Relaxed surfaces of SnLi5Sb3Cd4 (P-42m)

Miller indices refer to the conventional cell with roughly a = 6.7 Å, c = 6.7 Å. A slab's termination, or an adsorbate's site, needn't be the most stable one. Unless it was free, the lattice is the bulk crystal's, which may come from another functional.

A (111) slab (12 Cd, 15 Li, 9 Sb and 3 Sn atoms), relaxed in r2SCAN with the first 13 atoms held:
39
Lattice="9.4964 0 0 4.7394 8.2292 0 0 0 25.1161" pbc="T T F"
Cd 4.672 2.701 11.068
Cd 11.774 6.806 11.095
Cd 9.546 2.792 11.198
Cd 7.184 6.879 11.198
Sb 2.361 1.365 12.109
Sb 7.109 1.365 12.109
Sb 4.731 5.479 12.109
Sn 9.479 5.479 12.109
Li 0.072 0.042 13.042
Li 4.65 0.043 13.044
Li 2.358 4.008 13.044
Li 7.104 4.106 13.183
Li 11.849 6.849 14.048
Cd 7.019 4.057 7.399
Cd 4.689 0.035 7.775
Cd 2.371 4.045 7.775
Cd 14.231 8.226 7.762
Sn 4.745 2.743 8.128
Sb 11.829 6.838 8.096
Sb 9.405 2.759 8.174
Sb 7.085 6.773 8.174
Li 2.367 1.368 9.242
Li 7.044 1.271 9.271
Li 4.617 5.47 9.271
Li 9.562 5.527 9.278
Li 7.118 4.114 10.363
Li 4.751 2.747 14.325
Cd 9.396 5.431 14.958
Cd 2.208 1.276 15.123
Cd 7.36 1.365 15.114
Cd 4.856 5.697 15.114
Sb 4.819 0.06 15.907
Sb 2.457 4.146 15.907
Sb 7.051 4.076 16.084
Sn 14.23 8.226 16.308
Li 9.552 2.803 16.618
Li 7.196 6.878 16.618
Li 11.847 6.848 16.966
Li 4.704 2.719 17.124

A (111) slab (12 Cd, 15 Li, 9 Sb and 3 Sn atoms), relaxed in r2SCAN with the first 13 atoms held:
39
Lattice="9.4964 0 0 4.7394 8.2292 0 0 0 25.1496" pbc="T T F"
Li 7.109 4.11 11.068
Cd 4.672 2.701 11.966
Cd 11.774 6.806 11.993
Cd 9.546 2.792 12.096
Cd 7.184 6.879 12.096
Sb 2.361 1.365 13.007
Sb 7.109 1.365 13.007
Sb 4.731 5.479 13.007
Sn 9.479 5.479 13.007
Li 0.072 0.042 13.941
Li 4.65 0.043 13.942
Li 2.358 4.008 13.942
Li 7.104 4.106 14.082
Li 2.385 1.378 7.516
Cd 7.034 4.066 8.049
Cd 4.748 0.034 8.609
Cd 2.399 4.098 8.609
Cd 14.201 8.209 8.58
Sn 4.767 2.755 8.913
Sb 9.44 2.761 8.876
Sb 7.104 6.802 8.876
Sb 11.835 6.842 8.957
Li 7.09 1.234 10.211
Li 4.608 5.528 10.211
Li 9.588 5.543 10.206
Li 2.348 1.357 10.317
Li 11.837 6.843 15.179
Cd 9.362 5.412 15.88
Cd 7.234 1.415 16.044
Cd 4.837 5.562 16.044
Cd 2.26 1.306 16.054
Sb 11.858 4.184 16.809
Sb 9.544 8.187 16.809
Sb 7.1 4.104 17.031
Sn 14.179 8.196 17.022
Li 4.696 2.714 17.368
Li 9.532 2.752 17.569
Li 7.142 6.886 17.569
Li 11.829 6.838 18.03

A (110) slab (12 Cd, 15 Li, 9 Sb and 3 Sn atoms), relaxed in r2SCAN with the first 13 atoms held:
39
Lattice="6.7088 0 0 0 9.5051 0 0 0 26.3478" pbc="T T F"
Sn 0 0 11.943
Li 3.354 0 11.943
Cd 5.132 2.36 11.943
Li 1.618 2.463 11.943
Sb 0 4.753 11.943
Li 1.618 7.042 11.943
Cd 5.132 7.145 11.943
Li 5.091 4.753 14.232
Cd 1.577 0 14.302
Sb 3.354 2.376 14.319
Cd 1.577 4.753 14.335
Sb 3.354 7.129 14.319
Li 5.091 0 14.405
Sn 0.17 4.753 6.805
Sb 0.001 0 7.022
Li 1.619 2.217 7.263
Li 1.619 7.288 7.263
Li 3.501 4.753 7.392
Cd 5.512 2.47 7.713
Cd 5.512 7.035 7.713
Li 5.052 0 9.389
Cd 1.401 4.753 9.422
Cd 1.476 0 9.493
Sb 3.316 2.405 9.559
Sb 3.316 7.1 9.559
Li 5.053 4.753 9.745
Li 3.517 4.753 16.52
Li 1.616 2.36 16.731
Sn 6.639 4.753 16.691
Li 1.616 7.145 16.731
Sb 6.681 0 16.755
Cd 5.075 2.371 16.76
Cd 5.075 7.134 16.76
Cd 2.105 0 18.591
Cd 1.795 4.753 18.766
Li 4.986 0 19.058
Li 5.059 4.753 19.145
Sb 3.412 2.424 19.155
Sb 3.412 7.081 19.155

A (101) slab (12 Cd, 15 Li, 9 Sb and 3 Sn atoms), relaxed in r2SCAN with the first 13 atoms held:
39
Lattice="6.7211 0 0 0 9.4964 0 0 0 26.415" pbc="T T F"
Li 1.741 2.358 11.938
Cd 5.052 2.277 11.961
Sb 0 4.731 12.023
Sn 0 9.479 12.023
Li 1.741 7.104 12.109
Cd 5.052 7.184 12.086
Cd 1.669 9.412 14.318
Li 0 2.352 14.398
Sb 3.361 2.352 14.398
Li 4.98 4.812 14.397
Sb 3.361 7.1 14.398
Li 4.98 9.389 14.399
Cd 1.669 4.789 14.477
Sn 0.112 4.706 6.879
Li 1.658 2.257 7.248
Li 1.701 7.048 7.171
Sb 0.058 9.355 7.326
Cd 5.287 6.913 7.542
Cd 5.551 2.396 7.762
Cd 1.544 4.67 9.372
Li 5.012 4.715 9.528
Li 4.909 9.492 9.532
Sb 3.354 2.411 9.618
Cd 1.692 0.098 9.702
Sb 3.304 7.089 9.691
Li 0.217 7.231 9.784
Li 1.787 7.085 16.623
Sn 6.676 4.721 16.81
Cd 4.929 6.99 16.76
Sb 6.67 9.431 16.846
Li 1.776 2.35 16.887
Cd 4.941 2.421 16.921
Cd 2.047 0.005 18.706
Cd 1.988 4.683 18.696
Li 0.167 7.07 18.861
Li 4.941 0.092 19.066
Li 4.931 4.607 19.05
Sb 3.442 7.101 19.307
Sb 3.399 2.344 19.396
